Relaxed structures: Mg2C

The amount of Se in Mg2C was varied, by putting it in place of one Mg atom in cells of 60, 39 and 24 atoms. In each cell the atoms and the lattice relaxed.

Se substituting for Mg in Mg2C (Fm-3m), 2.5% Se, relaxed in HSE06:
60
Lattice="5.4657 -8.0861 2.645 5.5239 8.1373 -2.6081 5.5352 2.825 8.1847" pbc="T T T"
Mg 6.686 6.787 -1.379
Mg 4.223 4.13 -1.287
C 8.228 2.855 -0.021
C 2.926 2.846 0.139
C 5.496 5.498 0.074
Se 2.259 1.122 1.056
Mg 4.132 -4.035 1.335
Mg 3.992 -1.287 1.284
Mg 6.715 -1.299 1.35
Mg 9.431 -1.222 1.341
Mg 6.854 -4.03 1.354
Mg 7.63 1.415 1.402
Mg 10.622 1.417 1.392
Mg 4.813 1.457 1.371
Mg 6.823 4.108 1.374
Mg 6.883 6.838 1.45
Mg 9.56 4.084 1.462
Mg 4.117 4.184 1.515
C 5.468 -2.703 2.703
C 8.215 -0.015 2.834
C 2.846 0.102 2.772
C 5.53 2.853 2.83
C 8.232 5.539 2.766
C 10.908 2.929 2.912
Mg 6.782 1.375 4.046
Mg 9.528 1.501 4.036
Mg 12.298 1.517 4.006
Mg 6.811 -4.141 4.132
Mg 6.908 -1.386 4.074
Mg 4.203 -1.328 4.057
Mg 9.632 -1.218 4.088
Mg 4.08 1.465 4.102
Mg 6.886 4.153 4.097
Mg 9.608 4.203 4.185
Mg 12.356 4.199 4.223
Mg 9.579 6.869 4.175
Mg 9.576 9.528 4.162
C 5.455 0.047 5.406
C 10.961 0.12 5.425
C 8.222 -2.624 5.482
C 8.185 2.835 5.48
C 13.691 2.832 5.486
C 10.976 5.568 5.542
Mg 6.827 1.403 6.742
Mg 6.802 -1.265 6.767
Mg 9.559 -1.228 6.803
Mg 12.304 -1.218 6.816
Mg 9.579 1.476 6.754
Mg 12.327 1.496 6.774
Mg 6.658 4.037 6.769
Mg 9.585 -3.926 6.868
Mg 9.51 4.183 6.887
Mg 12.236 4.23 6.919
Mg 12.467 6.944 6.854
Mg 14.947 4.164 6.974
C 8.21 0.155 8.134
C 16.303 2.706 8.055
C 10.995 2.791 8.125
C 10.963 -2.57 8.171
C 13.692 0.106 8.203

Se substituting for Mg in Mg2C (Fm-3m), 2.5% Se, relaxed in PBEsol:
60
Lattice="5.4794 -8.1061 2.6529 5.5296 8.148 -2.6275 5.534 2.8153 8.1894" pbc="T T T"
Mg 6.696 6.796 -1.374
Mg 4.234 4.138 -1.299
C 8.236 2.862 -0.042
C 2.917 2.865 0.102
C 5.499 5.501 0.065
Se 2.264 1.116 1.051
Mg 4.15 -4.037 1.337
Mg 3.986 -1.288 1.284
Mg 6.717 -1.29 1.348
Mg 9.444 -1.231 1.337
Mg 6.878 -4.029 1.362
Mg 7.693 1.412 1.398
Mg 10.667 1.411 1.386
Mg 4.849 1.456 1.354
Mg 6.819 4.098 1.36
Mg 9.566 4.075 1.449
Mg 6.892 6.833 1.447
Mg 4.107 4.184 1.503
C 5.476 -2.714 2.708
C 8.219 -0.036 2.838
C 2.827 0.059 2.796
C 5.518 2.856 2.832
C 8.238 5.529 2.761
C 10.921 2.92 2.908
Mg 6.775 1.36 4.039
Mg 9.529 1.49 4.028
Mg 12.305 1.491 3.994
Mg 6.818 -4.17 4.137
Mg 6.916 -1.412 4.074
Mg 4.204 -1.342 4.062
Mg 9.651 -1.234 4.089
Mg 4.067 1.45 4.091
Mg 6.893 4.145 4.089
Mg 9.592 9.532 4.14
Mg 9.621 4.198 4.179
Mg 12.375 4.19 4.219
Mg 9.58 6.867 4.163
C 5.457 0.039 5.411
C 10.971 0.103 5.425
C 8.23 -2.647 5.487
C 8.191 2.827 5.474
C 13.712 2.817 5.481
C 10.986 5.562 5.532
Mg 6.843 1.402 6.748
Mg 6.801 -1.276 6.768
Mg 9.561 -1.249 6.807
Mg 12.311 -1.238 6.823
Mg 9.596 1.459 6.751
Mg 12.347 1.48 6.768
Mg 6.666 4.055 6.768
Mg 12.479 6.938 6.835
Mg 9.603 -3.952 6.874
Mg 9.508 4.175 6.88
Mg 12.241 4.222 6.926
Mg 14.964 4.159 6.966
C 8.216 0.141 8.136
C 16.337 2.694 8.051
C 10.993 2.767 8.11
C 10.974 -2.587 8.176
C 13.712 0.096 8.199

Se substituting for Mg in Mg2C (Fm-3m), 2.5% Se, relaxed in r2SCAN:
60
Lattice="5.4777 -8.1047 2.6543 5.5307 8.1499 -2.6247 5.5376 2.8178 8.1917" pbc="T T T"
Mg 6.702 6.808 -1.379
Mg 4.235 4.141 -1.301
C 8.236 2.86 -0.036
C 2.92 2.879 0.098
C 5.504 5.505 0.066
Se 2.271 1.126 1.055
Mg 4.145 -4.043 1.339
Mg 3.994 -1.292 1.287
Mg 9.448 -1.227 1.339
Mg 6.871 -4.028 1.357
Mg 6.723 -1.295 1.35
Mg 7.669 1.409 1.394
Mg 10.664 1.413 1.386
Mg 4.832 1.455 1.362
Mg 6.824 4.101 1.369
Mg 6.89 6.834 1.45
Mg 9.568 4.076 1.453
Mg 4.113 4.191 1.503
C 5.476 -2.712 2.708
C 8.222 -0.028 2.837
C 2.835 0.056 2.807
C 5.522 2.855 2.831
C 8.24 5.533 2.765
C 10.921 2.924 2.91
Mg 6.782 1.367 4.042
Mg 9.535 1.495 4.031
Mg 12.309 1.499 4.003
Mg 6.818 -4.158 4.138
Mg 6.919 -1.399 4.079
Mg 4.209 -1.345 4.067
Mg 9.649 -1.227 4.089
Mg 4.075 1.45 4.103
Mg 6.891 4.149 4.1
Mg 9.589 9.534 4.15
Mg 9.621 4.2 4.181
Mg 12.373 4.192 4.219
Mg 9.585 6.869 4.167
C 5.461 0.038 5.413
C 10.973 0.106 5.43
C 8.231 -2.642 5.487
C 8.194 2.829 5.482
C 13.711 2.82 5.482
C 10.989 5.566 5.536
Mg 6.837 1.397 6.748
Mg 6.805 -1.278 6.775
Mg 9.566 -1.246 6.809
Mg 12.315 -1.234 6.826
Mg 9.594 1.463 6.756
Mg 12.346 1.486 6.775
Mg 6.67 4.047 6.78
Mg 12.484 6.949 6.848
Mg 9.599 -3.95 6.872
Mg 9.516 4.18 6.885
Mg 12.247 4.227 6.922
Mg 14.969 4.159 6.97
C 8.219 0.145 8.14
C 16.328 2.695 8.054
C 11.005 2.778 8.122
C 10.977 -2.588 8.181
C 13.713 0.097 8.204

Se substituting for Mg in Mg2C (Fm-3m), 3.85% Se, relaxed in HSE06 (doubtful: the cell's symmetry or starting geometry may have kept it from a lower structure):
{"group": "R3", "cell": {"a": 13.85, "c": 9.496}, "sites": [["C", "3a", 0, 0, 0.4892], ["C", "9b", 0.0265, 0.5871, 0.1288], ["C", "9b", 0.0526, 0.1823, 0.8014], ["C", "9b", 0.1035, 0.3602, 0.1299], ["C", "9b", 0.1895, 0.138, 0.1267], ["Mg", "3a", 0, 0, 0.7253], ["Mg", "9b", 0.0147, 0.584, 0.8757], ["Mg", "9b", 0.0315, 0.593, 0.3805], ["Mg", "9b", 0.0446, 0.1744, 0.5545], ["Mg", "9b", 0.0611, 0.1932, 0.0384], ["Mg", "9b", 0.0992, 0.354, 0.3841], ["Mg", "9b", 0.1056, 0.3639, 0.8786], ["Mg", "9b", 0.1585, 0.1203, 0.3671], ["Mg", "9b", 0.1834, 0.1269, 0.8828], ["Se", "3a", 0, 0, 0.14]]}

Se substituting for Mg in Mg2C (Fm-3m), 3.85% Se, relaxed in PBEsol (doubtful: the cell's symmetry or starting geometry may have kept it from a lower structure):
{"group": "R3", "cell": {"a": 13.87, "c": 9.51}, "sites": [["C", "3a", 0, 0, 0.4889], ["C", "9b", 0.0267, 0.587, 0.1286], ["C", "9b", 0.0526, 0.1822, 0.8014], ["C", "9b", 0.1033, 0.3601, 0.1302], ["C", "9b", 0.1903, 0.1388, 0.1266], ["Mg", "3a", 0, 0, 0.7258], ["Mg", "9b", 0.0141, 0.5837, 0.8751], ["Mg", "9b", 0.0318, 0.5931, 0.3805], ["Mg", "9b", 0.0441, 0.1743, 0.5546], ["Mg", "9b", 0.0608, 0.1927, 0.0391], ["Mg", "9b", 0.0991, 0.3538, 0.3841], ["Mg", "9b", 0.1057, 0.3637, 0.8789], ["Mg", "9b", 0.1578, 0.1203, 0.3662], ["Mg", "9b", 0.1836, 0.1269, 0.883], ["Se", "3a", 0, 0, 0.1407]]}

Se substituting for Mg in Mg2C (Fm-3m), 3.85% Se, relaxed in r2SCAN (doubtful: the cell's symmetry or starting geometry may have kept it from a lower structure):
{"group": "R3", "cell": {"a": 13.883, "c": 9.506}, "sites": [["C", "3a", 0, 0, 0.4897], ["C", "9b", 0.0267, 0.5869, 0.1285], ["C", "9b", 0.0524, 0.1819, 0.8018], ["C", "9b", 0.1031, 0.3596, 0.1302], ["C", "9b", 0.1924, 0.1403, 0.1265], ["Mg", "3a", 0, 0, 0.7262], ["Mg", "9b", 0.0143, 0.5839, 0.8746], ["Mg", "9b", 0.0325, 0.5934, 0.38], ["Mg", "9b", 0.0438, 0.1739, 0.5547], ["Mg", "9b", 0.0603, 0.1919, 0.0398], ["Mg", "9b", 0.099, 0.3534, 0.3837], ["Mg", "9b", 0.1053, 0.3625, 0.879], ["Mg", "9b", 0.1579, 0.1203, 0.3661], ["Mg", "9b", 0.184, 0.1272, 0.8831], ["Se", "3a", 0, 0, 0.1404]]}

Se substituting for Mg in Mg2C (Fm-3m), 6.25% Se, relaxed in HSE06:
24
Lattice="0.4161 5.6036 5.7319 5.6036 0.4161 5.7319 5.7517 5.7517 0.2723" pbc="T T T"
Mg 4.209 4.217 1.759
Se 1.171 1.18 2.157
C 2.909 0.429 2.975
C 0.421 2.917 2.975
C 5.761 3.259 3.051
C 3.25 5.769 3.051
Mg 4.4 1.792 4.067
Mg 1.784 4.408 4.067
Mg 7.217 4.624 4.22
Mg 4.616 7.225 4.22
Mg 4.501 4.509 4.477
Mg 7.367 7.375 5.016
C 3.087 3.095 5.7
C 5.831 5.839 5.841
Mg 7.093 4.357 6.939
Mg 4.348 7.101 6.939
Mg 9.963 7.252 7.037
Mg 7.243 9.971 7.037
Mg 4.378 4.386 7.259
Mg 7.256 7.264 7.846
Mg 10.349 10.357 10.394
Mg 7.477 7.486 10.69
C 5.913 5.921 11.118
C 9.001 9.01 11.394

Se substituting for Mg in Mg2C (Fm-3m), 6.25% Se, relaxed in PBEsol:
24
Lattice="0.3974 5.581 5.6732 5.581 0.3974 5.6732 5.7794 5.7794 0.199" pbc="T T T"
Mg 4.198 4.207 1.739
Se 1.147 1.155 2.078
C 2.912 0.404 2.955
C 0.396 2.92 2.955
C 5.789 3.253 3
C 3.245 5.797 3
Mg 4.391 1.815 4.02
Mg 1.806 4.399 4.02
Mg 7.246 4.651 4.129
Mg 4.643 7.255 4.129
Mg 4.528 4.536 4.441
Mg 7.4 7.408 4.874
C 3.102 3.11 5.598
C 5.865 5.873 5.786
Mg 7.056 4.274 6.835
Mg 4.265 7.064 6.835
Mg 9.902 7.255 6.91
Mg 7.247 9.91 6.91
Mg 4.34 4.349 7.227
Mg 7.108 7.117 7.679
Mg 10.359 10.367 10.257
Mg 7.476 7.484 10.458
C 5.911 5.919 11.018
C 8.993 9.001 11.237

Se substituting for Mg in Mg2C (Fm-3m), 6.25% Se, relaxed in r2SCAN:
24
Lattice="0.4108 5.6099 5.7335 5.6099 0.4108 5.7335 5.7608 5.7608 0.2638" pbc="T T T"
Mg 4.21 4.218 1.77
Se 1.165 1.173 2.15
C 2.934 0.408 2.983
C 0.4 2.942 2.983
C 5.773 3.262 3.052
C 3.254 5.781 3.052
Mg 4.409 1.793 4.063
Mg 1.785 4.418 4.063
Mg 7.23 4.629 4.212
Mg 4.621 7.238 4.212
Mg 4.507 4.516 4.488
Mg 7.376 7.385 4.997
C 3.088 3.096 5.691
C 5.837 5.846 5.839
Mg 7.096 4.345 6.934
Mg 4.337 7.104 6.934
Mg 9.973 7.26 7.03
Mg 7.252 9.981 7.03
Mg 4.38 4.389 7.275
Mg 7.249 7.257 7.832
Mg 10.358 10.367 10.402
Mg 7.485 7.494 10.677
C 5.92 5.928 11.121
C 9.006 9.015 11.391
